Relaxed structures: Pnma Ba3GeO(010) on R-3m CaCN2(01-12)

2 cells of Ba3GeO(010) on 6 of CaCN2(01-12), with [10-1] along [01-1-1]; the film is strained by +3.2% and +0.7% in the plane and −1.4% along its normal. The learned potential PET-MAD placed the film on the substrate, for up to three pairs of terminations. DFT then relaxed up to 6 Å on each side of the interface, with the rest of the substrate held and the rest of the film rigid, and the same atoms of each slab alone.

The interface (60 Ba, 42 C, 42 Ca, 20 Ge, 84 N and 20 O atoms), relaxed in r2SCAN+rVV10:
268
Lattice="0 10.7578 0 -11.0007 0 0 0 0 60.48" pbc="T T F"
N -9.166 1.681 7.106
N -5.499 1.681 7.106
N -1.832 1.681 7.106
N -9.166 7.06 7.106
N -5.499 7.06 7.106
N -1.832 7.06 7.106
C -9.165 0.521 7.47
C -5.498 0.521 7.47
C -1.831 0.521 7.47
Ca -10.997 3.148 7.548
Ca -7.33 3.148 7.548
Ca -3.663 3.148 7.548
C -9.165 5.9 7.47
C -5.498 5.9 7.47
C -1.831 5.9 7.47
Ca -10.997 8.527 7.548
Ca -7.33 8.527 7.548
Ca -3.663 8.527 7.548
N -9.164 4.724 7.861
N -5.497 4.724 7.861
N -1.83 4.724 7.861
N -9.164 10.103 7.861
N -5.497 10.103 7.861
N -1.83 10.103 7.861
N -7.334 2.965 9.948
N -3.667 2.965 9.948
N 0 2.965 9.948
N -7.334 8.344 9.948
N -3.667 8.344 9.948
N 0 8.344 9.948
C -7.334 1.831 10.409
C -3.667 1.831 10.409
C 0 1.831 10.409
Ca -9.166 4.524 10.367
Ca -5.499 4.524 10.367
Ca -1.832 4.524 10.367
C -7.334 7.21 10.409
C -3.667 7.21 10.409
C 0 7.21 10.409
Ca -9.166 9.903 10.367
Ca -5.499 9.903 10.367
Ca -1.832 9.903 10.367
N -7.333 0.696 10.87
N -3.666 0.696 10.87
N 0.001 0.696 10.87
N -7.333 6.075 10.87
N -3.666 6.075 10.87
N 0.001 6.075 10.87
N -9.167 4.2 12.828
N -5.5 4.2 12.828
N -1.833 4.2 12.828
N -9.167 9.578 12.828
N -5.5 9.578 12.828
N -1.833 9.578 12.828
Ca -7.334 0.379 13.312
Ca -3.667 0.379 13.312
Ca 0 0.379 13.312
C -9.167 3.069 13.312
C -5.5 3.069 13.312
C -1.833 3.069 13.312
Ca -7.334 5.758 13.312
Ca -3.667 5.758 13.312
Ca 0 5.758 13.312
C -9.167 8.448 13.312
C -5.5 8.448 13.312
C -1.833 8.448 13.312
N -9.167 1.938 13.796
N -5.5 1.938 13.796
N -1.833 1.938 13.796
N -9.167 7.317 13.796
N -5.5 7.317 13.796
N -1.833 7.317 13.796
N -7.334 0.071 15.747
N -3.667 0.071 15.747
N 0 0.071 15.747
N -7.334 5.449 15.747
N -3.667 5.449 15.747
N 0 5.449 15.747
Ca -9.167 1.629 16.232
Ca -5.5 1.629 16.232
Ca -1.833 1.629 16.232
C -7.334 4.319 16.232
C -3.667 4.319 16.232
C 0 4.319 16.232
Ca -9.167 7.008 16.232
Ca -5.5 7.008 16.232
Ca -1.833 7.008 16.232
C -7.334 9.697 16.232
C -3.667 9.697 16.232
C 0 9.697 16.232
N -7.334 3.188 16.716
N -3.667 3.188 16.716
N 0 3.188 16.716
N -7.334 8.567 16.716
N -3.667 8.567 16.716
N 0 8.567 16.716
N -9.167 1.321 18.667
N -5.5 1.321 18.667
N -1.833 1.321 18.667
N -9.167 6.699 18.667
N -5.5 6.699 18.667
N -1.833 6.699 18.667
C -9.167 0.19 19.151
C -5.5 0.19 19.151
C -1.833 0.19 19.151
Ca -7.334 2.879 19.151
Ca -3.667 2.879 19.151
Ca 0 2.879 19.151
C -9.167 5.568 19.151
C -5.5 5.568 19.151
C -1.833 5.568 19.151
Ca -7.334 8.258 19.151
Ca -3.667 8.258 19.151
Ca 0 8.258 19.151
N -9.167 4.438 19.635
N -5.5 4.438 19.635
N -1.833 4.438 19.635
N -9.167 9.817 19.635
N -5.5 9.817 19.635
N -1.833 9.817 19.635
N -7.357 2.643 21.571
N -3.732 2.582 21.612
N -0.041 2.601 21.605
N -10.963 8.006 21.584
N -7.31 7.972 21.585
N -3.571 7.964 21.589
C -7.296 1.471 21.914
C -0.016 6.848 21.977
Ca -5.413 9.465 22.028
C -3.682 1.446 22.076
C -10.986 1.467 22.084
Ca -9.203 4.145 22.055
Ca -1.904 4.122 22.098
Ca -5.535 4.187 22.09
C -7.349 6.845 22.067
C -3.646 6.836 22.074
Ca -9.152 9.546 22.059
Ca -1.763 9.559 22.13
N -7.236 0.297 22.266
N -0.067 5.689 22.374
N -3.636 0.31 22.54
N -10.931 0.342 22.563
N -7.387 5.718 22.554
N -3.721 5.714 22.561
N -5.67 3.906 24.547
N -9.252 3.993 24.524
N -5.423 9.322 24.491
N -8.985 9.405 24.535
Ca -7.176 0.19 24.581
N -1.897 4.048 24.626
N -1.702 9.292 24.633
Ca -0.057 5.54 24.725
C -5.538 2.748 24.931
C -9.053 2.832 24.897
C -1.87 2.839 24.91
C -9.15 8.231 24.867
Ca -3.557 0.077 24.966
Ca -7.464 5.567 24.976
C -5.56 8.197 24.983
Ca -3.81 5.552 25.102
C -1.764 8.132 25.052
Ca -10.882 0.28 25.196
N -1.841 1.658 25.186
N -9.337 7.074 25.22
N -8.86 1.682 25.25
N -5.407 1.605 25.373
N -1.795 6.99 25.499
N -5.684 7.085 25.471
O -4.098 5.049 27.248
O -10.486 10.62 27.359
Ba -10.869 8.271 27.615
Ba -8.133 0.355 27.827
Ba -5.128 2.965 27.945
Ba -1.855 4.918 28.058
Ba -5.308 6.914 28.517
Ba -0.127 0.678 29.762
Ge -8.092 8.327 29.821
Ba -9.604 5.271 30.043
Ge -2.289 7.986 29.971
Ge -7.795 2.629 30.089
Ba -4.407 10.558 30.121
Ge -2.615 2.672 30.169
Ba -5.301 3.001 32.237
Ba -2.262 5.282 32.171
Ba -10.759 8.272 32.166
Ba -7.723 10.622 32.185
O -10.274 5.534 32.534
O -4.886 0.101 32.589
O -10.465 0.166 32.599
O -4.869 5.538 32.841
Ba -2.153 0.498 33.019
Ba -10.003 2.816 33.018
Ba -7.653 5.877 33.019
Ba -4.503 8.195 33.018
Ba -5.403 0.432 35.264
Ge -7.521 2.999 35.261
Ge -1.93 2.965 35.263
Ba -4.567 5.033 35.261
Ba -10.903 5.811 35.264
Ge -7.431 8.344 35.263
Ge -2.021 8.378 35.261
Ba -10.067 10.412 35.261
Ba -2.154 0.504 37.508
Ba -10 2.816 37.507
Ba -7.654 5.883 37.508
Ba -4.5 8.195 37.507
O -10.403 0.127 37.9
O -4.904 0.123 37.901
O -10.404 5.502 37.901
O -4.903 5.506 37.9
Ba -5.298 2.818 38.292
Ba -2.154 5.127 38.294
Ba -10.798 8.197 38.292
Ba -7.654 10.506 38.294
Ba -10.737 0.605 40.537
Ge -7.778 2.628 40.537
Ge -2.383 2.664 40.537
Ba -9.902 5.196 40.536
Ba -5.237 5.983 40.537
Ge -7.883 8.043 40.537
Ge -2.278 8.007 40.537
Ba -4.402 10.575 40.536
Ba -5.296 2.816 42.781
Ba -2.151 5.129 42.781
Ba -10.796 8.195 42.781
Ba -7.652 10.508 42.781
O -10.404 0.129 43.173
O -4.903 0.123 43.173
O -10.403 5.502 43.173
O -4.904 5.508 43.173
Ba -2.153 0.498 43.567
Ba -10.003 2.816 43.566
Ba -7.653 5.877 43.567
Ba -4.503 8.195 43.566
Ba -5.403 0.432 45.812
Ge -7.521 2.999 45.809
Ge -1.93 2.965 45.811
Ba -4.567 5.033 45.809
Ba -10.903 5.811 45.812
Ge -7.431 8.344 45.811
Ge -2.021 8.378 45.809
Ba -10.067 10.412 45.809
Ba -2.154 0.504 48.056
Ba -10 2.816 48.055
Ba -7.654 5.883 48.056
Ba -4.5 8.195 48.055
O -10.484 0.183 48.448
O -4.983 5.562 48.448
O -4.866 0.067 48.535
O -10.367 5.446 48.535
Ba -5.309 2.867 48.866
Ba -2.207 5.152 48.881
Ba -10.81 8.246 48.866
Ba -7.708 10.531 48.881
Ge -7.785 2.578 50.986
Ge -2.285 7.957 50.986
Ge -2.649 2.739 51.076
Ba -9.783 5.138 51.068
Ge -8.15 8.117 51.076
Ba -4.282 10.517 51.068
Ba -10.95 0.877 51.242
Ba -5.45 6.256 51.242
Ba -2.385 5.273 53.155
Ba -7.886 10.652 53.155
Ba -5.372 2.971 53.272
O -4.694 5.148 53.311
Ba -10.873 8.35 53.272
O -10.194 10.527 53.311

The strained slab of Pnma Ba3GeO(010) alone (60 Ba, 20 Ge and 20 O atoms), relaxed in r2SCAN+rVV10:
100
Lattice="0 10.7578 0 -11.0007 0 0 0 0 40.32" pbc="T T F"
O -4.581 5.166 7.347
O -10.082 10.545 7.347
Ba -5.31 3.007 7.407
Ba -10.81 8.385 7.407
Ba -2.279 5.275 7.515
Ba -7.78 10.654 7.515
Ba -10.845 0.891 9.442
Ba -5.345 6.27 9.442
Ge -2.573 2.778 9.619
Ba -9.686 5.167 9.639
Ge -8.073 8.157 9.619
Ba -4.186 10.546 9.639
Ge -7.686 2.57 9.697
Ge -2.186 7.949 9.697
Ba -5.197 2.898 11.829
Ba -2.106 5.201 11.823
Ba -10.697 8.277 11.829
Ba -7.606 10.58 11.823
O -4.753 0.098 12.155
O -10.254 5.477 12.155
O -10.377 0.204 12.255
O -4.877 5.582 12.255
Ba -2.062 0.519 12.642
Ba -9.912 2.837 12.641
Ba -7.562 5.898 12.642
Ba -4.412 8.216 12.641
Ba -5.312 0.453 14.887
Ge -7.43 3.02 14.884
Ge -1.839 2.986 14.886
Ba -4.476 5.054 14.884
Ba -10.812 5.831 14.887
Ge -7.34 8.365 14.886
Ge -1.93 8.398 14.884
Ba -9.976 10.433 14.884
Ba -2.063 0.525 17.131
Ba -9.909 2.837 17.13
Ba -7.563 5.904 17.131
Ba -4.409 8.216 17.13
O -10.312 0.148 17.523
O -4.813 0.144 17.523
O -10.313 5.523 17.523
O -4.812 5.527 17.523
Ba -5.207 2.839 17.915
Ba -2.062 5.148 17.917
Ba -10.707 8.218 17.915
Ba -7.563 10.527 17.917
Ba -10.646 0.625 20.16
Ge -7.687 2.649 20.16
Ge -2.292 2.685 20.16
Ba -9.811 5.217 20.159
Ba -5.146 6.004 20.16
Ge -2.187 8.028 20.16
Ge -7.792 8.064 20.16
Ba -4.311 10.596 20.159
Ba -5.205 2.837 22.404
Ba -2.06 5.149 22.404
Ba -10.705 8.216 22.404
Ba -7.561 10.528 22.404
O -10.313 0.15 22.796
O -4.812 0.144 22.796
O -10.312 5.523 22.796
O -4.813 5.529 22.796
Ba -2.062 0.519 23.19
Ba -9.912 2.837 23.189
Ba -7.562 5.898 23.19
Ba -4.412 8.216 23.189
Ba -5.312 0.453 25.434
Ge -7.43 3.02 25.432
Ge -1.839 2.986 25.433
Ba -4.476 5.054 25.432
Ba -10.812 5.831 25.434
Ge -7.34 8.365 25.433
Ge -1.93 8.398 25.432
Ba -9.976 10.433 25.432
Ba -2.063 0.525 27.679
Ba -9.909 2.837 27.678
Ba -7.563 5.904 27.679
Ba -4.409 8.216 27.678
O -10.393 0.204 28.071
O -4.892 5.583 28.071
O -4.775 0.088 28.158
O -10.276 5.467 28.158
Ba -5.218 2.888 28.489
Ba -2.116 5.173 28.504
Ba -10.719 8.267 28.489
Ba -7.617 10.552 28.504
Ge -7.694 2.599 30.609
Ge -2.194 7.978 30.609
Ge -2.558 2.759 30.699
Ba -9.692 5.159 30.691
Ge -8.059 8.138 30.699
Ba -4.191 10.538 30.691
Ba -10.859 0.898 30.865
Ba -5.359 6.277 30.865
Ba -2.294 5.294 32.778
Ba -7.795 10.673 32.778
Ba -5.281 2.992 32.895
O -4.603 5.169 32.934
Ba -10.781 8.371 32.895
O -10.103 10.548 32.934
